Relaxed surfaces of Zr3Fe2Si3 (Cmcm)

Miller indices refer to the conventional cell with roughly a = 3.9 Å, b = 10.1 Å, c = 13.0 Å. A slab's termination, or an adsorbate's site, needn't be the most stable one. Unless it was free, the lattice is the bulk crystal's, which may come from another functional.

A (100) slab (32 Fe, 48 Si and 48 Zr atoms), relaxed in RPBE:
128
Lattice="13.0859 0 0 0 20.2976 0 0 0 20.8408" pbc="T T F"
Si 0.517 8.949 7.348
Si 6.026 8.949 7.348
Si 0.517 19.098 7.348
Si 6.026 19.098 7.348
Si 7.072 1.192 7.366
Si 12.557 1.192 7.366
Si 7.072 11.34 7.366
Si 12.557 11.34 7.366
Si 3.271 1.774 7.534
Fe 1.155 2.884 7.515
Fe 5.388 2.884 7.515
Fe 7.71 7.259 7.525
Fe 11.919 7.259 7.525
Si 9.814 8.375 7.529
Si 3.271 11.923 7.534
Fe 1.155 13.032 7.515
Fe 5.388 13.032 7.515
Fe 7.71 17.408 7.525
Fe 11.919 17.408 7.525
Si 9.814 18.524 7.529
Zr 7.918 4.234 7.661
Zr 11.711 4.234 7.661
Zr 1.368 5.932 7.659
Zr 5.175 5.932 7.659
Zr 7.918 14.382 7.661
Zr 11.711 14.382 7.661
Zr 1.368 16.081 7.659
Zr 5.175 16.081 7.659
Zr 9.814 1.407 7.8
Zr 3.271 8.754 7.828
Zr 9.814 11.556 7.8
Zr 3.271 18.903 7.828
Fe 1.137 7.881 9.347
Fe 5.406 7.881 9.347
Fe 1.137 18.03 9.347
Fe 5.406 18.03 9.347
Zr 1.478 0.807 9.396
Zr 5.065 0.807 9.396
Fe 7.662 2.269 9.377
Fe 11.966 2.269 9.377
Zr 8.019 9.342 9.388
Zr 11.61 9.342 9.388
Zr 1.478 10.956 9.396
Zr 5.065 10.956 9.396
Fe 7.662 12.417 9.377
Fe 11.966 12.417 9.377
Zr 8.019 19.491 9.388
Zr 11.61 19.491 9.388
Si 9.814 3.494 9.505
Zr 3.271 3.727 9.488
Si 0.582 3.939 9.513
Si 5.961 3.939 9.513
Si 7.122 6.229 9.529
Si 12.507 6.229 9.529
Zr 9.814 6.426 9.486
Si 3.271 6.647 9.507
Si 9.814 13.643 9.505
Zr 3.271 13.876 9.488
Si 0.582 14.088 9.513
Si 5.961 14.088 9.513
Si 7.122 16.378 9.529
Si 12.507 16.378 9.529
Zr 9.814 16.575 9.486
Si 3.271 16.796 9.507
Si 7.125 1.136 11.328
Si 12.504 1.136 11.328
Si 3.271 1.581 11.336
Si 9.814 8.576 11.334
Si 0.579 8.995 11.312
Si 5.964 8.995 11.312
Si 7.125 11.285 11.328
Si 12.504 11.285 11.328
Si 3.271 11.729 11.336
Si 9.814 18.725 11.334
Si 0.579 19.144 11.312
Si 5.964 19.144 11.312
Zr 9.814 1.348 11.353
Zr 8.021 4.268 11.444
Zr 11.608 4.268 11.444
Zr 3.271 8.798 11.355
Zr 9.814 11.497 11.353
Zr 8.021 14.417 11.444
Zr 11.608 14.417 11.444
Zr 3.271 18.947 11.355
Fe 1.119 2.806 11.464
Fe 5.423 2.806 11.464
Zr 1.476 5.882 11.453
Zr 5.067 5.882 11.453
Fe 7.68 7.343 11.494
Fe 11.949 7.343 11.494
Fe 1.119 12.955 11.464
Fe 5.423 12.955 11.464
Zr 1.476 16.031 11.453
Zr 5.067 16.031 11.453
Fe 7.68 17.491 11.494
Fe 11.949 17.491 11.494
Zr 3.271 3.668 13.04
Zr 9.814 6.47 13.012
Zr 3.271 13.817 13.04
Zr 9.814 16.619 13.012
Zr 1.375 0.841 13.18
Zr 5.168 0.841 13.18
Zr 7.911 9.292 13.182
Zr 11.718 9.292 13.182
Zr 1.375 10.99 13.18
Zr 5.168 10.99 13.18
Zr 7.911 19.441 13.182
Zr 11.718 19.441 13.182
Fe 7.698 2.191 13.326
Fe 11.931 2.191 13.326
Si 9.814 3.301 13.307
Si 3.271 6.849 13.312
Fe 1.167 7.965 13.315
Fe 5.376 7.965 13.315
Fe 7.698 12.34 13.326
Fe 11.931 12.34 13.326
Si 9.814 13.45 13.307
Si 3.271 16.997 13.312
Fe 1.167 18.114 13.315
Fe 5.376 18.114 13.315
Si 0.529 3.883 13.475
Si 6.014 3.883 13.475
Si 7.06 6.275 13.493
Si 12.568 6.275 13.493
Si 0.529 14.032 13.475
Si 6.014 14.032 13.475
Si 7.06 16.423 13.493
Si 12.568 16.423 13.493

A (100) slab with H added as an adsorbate (32 Fe, 1 H, 48 Si and 48 Zr atoms, net moment 0.1 μB), relaxed in RPBE with the first 64 atoms held:
129
Lattice="13.0859 0 0 0 20.2976 0 0 0 20.8408" pbc="T T F"
Si 7.072 1.192 6.116
Si 12.557 1.192 6.116
Si 0.517 8.949 6.098
Si 6.026 8.949 6.098
Si 7.072 11.34 6.116
Si 12.557 11.34 6.116
Si 0.517 19.098 6.098
Si 6.026 19.098 6.098
Si 3.271 1.774 6.284
Fe 1.155 2.884 6.265
Fe 5.388 2.884 6.265
Fe 7.71 7.259 6.275
Fe 11.919 7.259 6.275
Si 9.814 8.375 6.279
Si 3.271 11.923 6.284
Fe 1.155 13.032 6.265
Fe 5.388 13.032 6.265
Fe 7.71 17.408 6.275
Fe 11.919 17.408 6.275
Si 9.814 18.524 6.279
Zr 7.918 4.234 6.411
Zr 11.711 4.234 6.411
Zr 1.368 5.932 6.409
Zr 5.175 5.932 6.409
Zr 7.918 14.382 6.411
Zr 11.711 14.382 6.411
Zr 1.368 16.081 6.409
Zr 5.175 16.081 6.409
Zr 9.814 1.407 6.55
Zr 3.271 8.754 6.578
Zr 9.814 11.556 6.55
Zr 3.271 18.903 6.578
Zr 1.478 0.807 8.146
Zr 5.065 0.807 8.146
Fe 7.662 2.269 8.127
Fe 11.966 2.269 8.127
Fe 1.137 7.881 8.097
Fe 5.406 7.881 8.097
Zr 8.019 9.342 8.138
Zr 11.61 9.342 8.138
Zr 1.478 10.956 8.146
Zr 5.065 10.956 8.146
Fe 7.662 12.417 8.127
Fe 11.966 12.417 8.127
Fe 1.137 18.03 8.097
Fe 5.406 18.03 8.097
Zr 8.019 19.491 8.138
Zr 11.61 19.491 8.138
Zr 3.271 3.727 8.238
Zr 9.814 6.426 8.236
Zr 3.271 13.876 8.238
Zr 9.814 16.575 8.236
Si 9.814 3.494 8.255
Si 0.582 3.939 8.263
Si 5.961 3.939 8.263
Si 7.122 6.229 8.279
Si 12.507 6.229 8.279
Si 3.271 6.647 8.257
Si 9.814 13.643 8.255
Si 0.582 14.088 8.263
Si 5.961 14.088 8.263
Si 7.122 16.378 8.279
Si 12.507 16.378 8.279
Si 3.271 16.796 8.257
Si 3.271 1.605 10.039
Si 7.117 1.135 10.092
Si 12.512 1.135 10.092
Zr 9.814 1.343 10.099
Si 9.814 8.578 10.086
Zr 3.271 8.797 10.1
Si 0.581 8.991 10.066
Si 5.962 8.991 10.066
Si 7.124 11.286 10.082
Si 12.504 11.286 10.082
Zr 9.814 11.496 10.107
Si 3.271 11.732 10.086
Si 9.814 18.733 10.088
Zr 3.271 18.952 10.079
Si 0.582 19.148 10.068
Si 5.961 19.148 10.068
Fe 1.126 2.817 10.227
Fe 5.417 2.817 10.227
Zr 8.029 4.272 10.197
Zr 11.6 4.272 10.197
Zr 1.467 5.883 10.206
Zr 5.075 5.883 10.206
Fe 7.689 7.341 10.223
Fe 11.94 7.341 10.223
Fe 1.121 12.959 10.214
Fe 5.422 12.959 10.214
Zr 8.02 14.42 10.196
Zr 11.608 14.42 10.196
Zr 1.473 16.036 10.205
Zr 5.07 16.036 10.205
Fe 7.688 17.488 10.23
Fe 11.941 17.488 10.23
Zr 9.814 6.47 11.775
Zr 3.271 13.822 11.789
Zr 9.814 16.619 11.771
Zr 1.446 0.83 11.925
Zr 5.097 0.83 11.925
Zr 3.271 3.626 11.855
Zr 7.903 9.283 11.934
Zr 11.726 9.283 11.934
Zr 1.38 10.985 11.927
Zr 5.163 10.985 11.927
Zr 7.899 19.433 11.939
Zr 11.73 19.433 11.939
Si 3.271 17.009 12.046
Fe 7.671 2.195 12.081
Fe 11.958 2.195 12.081
Si 9.814 3.277 12.056
Si 3.271 6.825 12.051
Fe 1.185 7.977 12.084
Fe 5.357 7.977 12.084
Fe 7.696 12.342 12.079
Fe 11.933 12.342 12.079
Si 9.814 13.453 12.052
Fe 1.18 18.131 12.082
Fe 5.363 18.131 12.082
Si 0.522 3.92 12.223
Si 6.021 3.92 12.223
Si 7.063 6.302 12.244
Si 12.566 6.302 12.244
Si 0.527 14.038 12.224
Si 6.016 14.038 12.224
Si 7.057 16.445 12.248
Si 12.572 16.445 12.248
H 3.271 1.748 12.906
